Relaxed structures: R-3m CaCN2(11-20) on P63mc CdS(11-20)

3 cells of CaCN2(11-20) on 2 of CdS(11-20), with [2-201] along [0001]; the film is strained by +4.8% and −1.6% in the plane and −0.9% along its normal. The learned potential PET-MAD placed the film on the substrate, for up to three pairs of terminations. DFT then relaxed up to 6 Å on each side of the interface, with the rest of the substrate held and the rest of the film rigid, and the same atoms of each slab alone.

The interface (30 C, 30 Ca, 36 Cd, 60 N and 36 S atoms), relaxed in r2SCAN+rVV10:
192
Lattice="6.7608 0 0 0 14.3734 0 0 0 50.4" pbc="T T F"
S 0.743 2.268 7.49
S 4.123 4.918 7.494
S 0.743 9.455 7.49
S 4.123 12.104 7.494
Cd 3.047 2.802 8.109
Cd 6.428 4.382 8.108
Cd 3.047 9.989 8.109
Cd 6.428 11.569 8.108
Cd 6.753 1.165 9.612
Cd 3.371 6.02 9.615
Cd 6.753 8.352 9.612
Cd 3.371 13.207 9.615
S 4.187 1.238 9.712
S 0.806 5.948 9.711
S 4.187 8.425 9.712
S 0.806 13.135 9.711
S 0.809 2.373 11.733
S 4.19 4.813 11.735
S 0.809 9.56 11.733
S 4.19 11.999 11.735
Cd 3.357 2.417 11.805
Cd 6.738 4.767 11.805
Cd 3.357 9.604 11.805
Cd 6.738 11.954 11.805
Cd 0.003 1.198 13.831
S 4.223 1.198 13.831
S 0.842 5.989 13.831
Cd 3.383 5.989 13.831
Cd 0.003 8.384 13.831
S 4.223 8.384 13.831
S 0.842 13.176 13.831
Cd 3.383 13.176 13.831
S 0.842 2.396 15.905
Cd 3.383 2.396 15.905
Cd 0.003 4.791 15.905
S 4.223 4.791 15.905
S 0.842 9.582 15.905
Cd 3.383 9.582 15.905
Cd 0.003 11.978 15.905
S 4.223 11.978 15.905
Cd 0.003 1.198 17.98
S 4.223 1.198 17.98
S 0.842 5.989 17.98
Cd 3.383 5.989 17.98
Cd 0.003 8.384 17.98
S 4.223 8.384 17.98
S 0.842 13.176 17.98
Cd 3.383 13.176 17.98
Cd 6.725 4.697 19.943
S 4.188 4.693 20.006
S 0.916 9.635 19.995
Cd 3.453 9.692 20.017
S 0.79 2.3 20.11
Cd 3.343 2.293 20.104
Cd 0.063 12.017 20.112
S 4.275 12.082 20.078
S 4.405 8.316 21.897
S 0.81 5.947 21.98
Cd 3.356 6.004 22.014
Cd 6.64 1.055 22.15
Cd 0.18 8.4 22.079
Cd 3.429 13.188 22.216
S 4.094 1.278 22.327
S 0.887 13.112 22.267
Cd 6.194 4.593 23.534
Cd 3.786 9.483 24.017
S 4.449 11.89 24.111
S 0.525 2.454 24.159
Cd 3.047 2.744 24.186
S 1.222 9.299 24.181
Cd 0.225 11.597 24.24
S 3.934 5.115 24.265
N 4.378 8.41 25.893
C 5.455 8.3 26.475
N 0.342 12.165 26.476
N 3.011 2.566 26.567
Ca 2.133 8.042 26.57
C 1.407 12.784 26.695
Ca 4.739 12.786 26.68
Ca 0.621 3.158 26.793
C 4.069 3.172 26.83
N 2.442 13.371 26.918
N 5.105 3.762 27.052
N 6.494 8.15 27.121
N 2.591 9.74 28.243
N 5.135 0.124 28.342
Ca 5.189 5.816 28.306
N 2.748 6.445 28.295
Ca 0.219 10.389 28.326
C 3.6 10.436 28.322
C 6.142 0.824 28.407
Ca 2.763 0.864 28.382
N 0.805 4.942 28.39
C 1.788 5.68 28.353
N 4.616 11.125 28.418
N 0.387 1.526 28.477
N 0.577 12.133 30.081
N 2.939 2.603 30.162
Ca 0.502 3.314 30.224
C 3.912 3.361 30.168
N 4.883 4.115 30.18
N 5.117 7.397 30.192
Ca 2.74 8.117 30.171
C 6.117 8.112 30.236
C 1.567 12.862 30.158
Ca 4.945 12.868 30.204
N 2.556 13.59 30.247
N 0.354 8.826 30.263
N 5.14 0.203 31.991
Ca 2.752 0.933 31.99
C 6.133 0.931 31.99
N 0.364 1.662 31.991
N 0.633 4.995 31.991
C 1.626 5.723 31.99
Ca 5.006 5.724 31.99
N 2.617 6.453 31.991
N 2.887 9.786 31.991
Ca 0.499 10.515 31.99
C 3.88 10.514 31.99
N 4.871 11.245 31.991
N 2.887 2.599 33.808
Ca 0.499 3.329 33.807
C 3.88 3.327 33.807
N 4.871 4.058 33.808
N 5.14 7.39 33.808
Ca 2.752 8.12 33.807
C 6.133 8.118 33.807
N 0.364 8.849 33.808
N 0.633 12.181 33.808
C 1.626 12.909 33.807
Ca 5.006 12.911 33.807
N 2.617 13.64 33.808
N 5.14 0.203 35.625
Ca 2.752 0.933 35.624
C 6.133 0.931 35.624
N 0.364 1.662 35.625
N 0.633 4.995 35.625
C 1.626 5.723 35.624
Ca 5.006 5.724 35.624
N 2.617 6.453 35.625
N 2.887 9.786 35.625
Ca 0.499 10.515 35.624
C 3.88 10.514 35.624
N 4.871 11.245 35.625
N 2.887 2.599 37.442
Ca 0.499 3.329 37.441
C 3.88 3.327 37.441
N 4.871 4.058 37.443
N 5.14 7.39 37.442
Ca 2.752 8.12 37.441
C 6.133 8.118 37.441
N 0.364 8.849 37.443
N 0.633 12.181 37.442
C 1.626 12.909 37.441
Ca 5.006 12.911 37.441
N 2.617 13.64 37.443
Ca 2.759 0.933 39.231
Ca 5.013 5.724 39.231
Ca 0.506 10.515 39.231
N 5.151 0.197 39.281
C 6.135 0.934 39.288
N 0.359 1.671 39.287
N 0.643 4.989 39.281
C 1.628 5.725 39.288
N 2.612 6.462 39.287
N 2.897 9.78 39.281
C 3.881 10.516 39.288
N 4.866 11.253 39.287
N 2.891 2.622 41.068
C 3.889 3.332 41.068
N 4.887 4.042 41.079
N 5.145 7.413 41.068
C 6.143 8.123 41.068
N 0.38 8.833 41.079
N 0.637 12.204 41.068
C 1.636 12.914 41.068
N 2.633 13.624 41.079
Ca 0.511 3.329 41.204
Ca 2.764 8.12 41.204
Ca 5.018 12.911 41.204
Ca 2.774 0.94 42.727
Ca 5.027 5.731 42.727
Ca 0.52 10.522 42.727
N 5.041 0.404 42.844
N 0.501 1.456 42.84
N 0.534 5.196 42.844
N 2.755 6.247 42.84
N 2.787 9.987 42.844
N 5.008 11.038 42.84
C 6.151 0.93 42.865
C 1.644 5.721 42.865
C 3.898 10.512 42.865

The strained slab of R-3m CaCN2(11-20) alone (30 C, 30 Ca and 60 N atoms), relaxed in r2SCAN+rVV10:
120
Lattice="6.7608 0 0 0 14.3734 0 0 0 30.24" pbc="T T F"
C 3.886 3.322 7.039
C 6.14 8.114 7.039
N 0.496 8.628 7.05
C 1.632 12.904 7.039
N 2.768 2.808 7.054
Ca 0.505 3.325 7.132
N 5.003 3.837 7.051
N 5.023 7.6 7.054
Ca 2.76 8.116 7.132
N 0.514 12.39 7.053
Ca 5.012 12.907 7.132
N 2.749 13.418 7.051
Ca 2.753 0.926 8.669
Ca 5.007 5.717 8.669
Ca 0.5 10.508 8.669
N 5.137 0.212 8.785
C 6.134 0.927 8.783
N 0.371 1.642 8.777
N 0.63 5.003 8.785
C 1.627 5.718 8.783
N 2.625 6.434 8.777
N 2.883 9.794 8.785
C 3.881 10.509 8.783
N 4.878 11.225 8.777
N 2.887 2.584 10.576
Ca 0.493 3.32 10.615
C 3.874 3.321 10.573
N 4.861 4.057 10.572
N 5.14 7.376 10.576
Ca 2.747 8.111 10.615
C 6.127 8.112 10.573
N 0.353 8.848 10.571
N 0.633 12.167 10.576
C 1.62 12.903 10.573
Ca 5 12.902 10.615
N 2.607 13.639 10.572
N 5.131 0.195 12.395
Ca 2.743 0.924 12.395
C 6.124 0.923 12.395
N 0.354 1.654 12.396
N 0.624 4.986 12.395
C 1.617 5.714 12.395
Ca 4.996 5.715 12.395
N 2.608 6.445 12.396
N 2.877 9.777 12.395
Ca 0.489 10.507 12.395
C 3.87 10.505 12.395
N 4.862 11.236 12.396
N 2.877 2.59 14.213
Ca 0.489 3.32 14.212
C 3.87 3.319 14.212
N 4.862 4.049 14.213
N 5.131 7.381 14.213
Ca 2.743 8.111 14.212
C 6.124 8.11 14.212
N 0.354 8.84 14.213
N 0.624 12.173 14.213
C 1.617 12.901 14.212
Ca 4.996 12.902 14.212
N 2.608 13.632 14.213
N 5.131 0.195 16.03
Ca 2.743 0.924 16.029
C 6.124 0.923 16.029
N 0.354 1.654 16.03
N 0.624 4.986 16.03
C 1.617 5.714 16.029
Ca 4.996 5.715 16.029
N 2.608 6.445 16.03
N 2.877 9.777 16.03
Ca 0.489 10.507 16.029
C 3.87 10.505 16.029
N 4.862 11.236 16.03
N 2.877 2.59 17.847
Ca 0.489 3.32 17.846
C 3.87 3.319 17.846
N 4.862 4.049 17.847
N 5.131 7.381 17.847
Ca 2.743 8.111 17.846
C 6.124 8.11 17.846
N 0.354 8.84 17.847
N 0.624 12.173 17.847
C 1.617 12.901 17.846
Ca 4.996 12.902 17.846
N 2.608 13.632 17.847
Ca 2.75 0.924 19.635
Ca 5.003 5.715 19.635
Ca 0.496 10.507 19.635
N 5.141 0.189 19.686
C 6.126 0.925 19.693
N 0.349 1.662 19.692
N 0.634 4.98 19.686
C 1.618 5.716 19.693
N 2.603 6.454 19.692
N 2.887 9.771 19.686
C 3.872 10.507 19.693
N 4.856 11.245 19.692
N 2.881 2.613 21.472
C 3.88 3.323 21.473
N 4.877 4.034 21.484
N 5.135 7.404 21.472
C 6.133 8.114 21.473
N 0.37 8.825 21.484
N 0.628 12.196 21.472
C 1.626 12.906 21.473
N 2.624 13.616 21.484
Ca 0.501 3.321 21.608
Ca 2.755 8.112 21.608
Ca 5.009 12.903 21.608
Ca 2.764 0.931 23.131
Ca 5.018 5.723 23.131
Ca 0.511 10.514 23.131
N 5.031 0.396 23.249
N 0.492 1.448 23.245
N 0.524 5.187 23.249
N 2.745 6.239 23.245
N 2.778 9.978 23.249
N 4.999 11.03 23.245
C 6.142 0.921 23.27
C 1.635 5.712 23.27
C 3.888 10.503 23.27
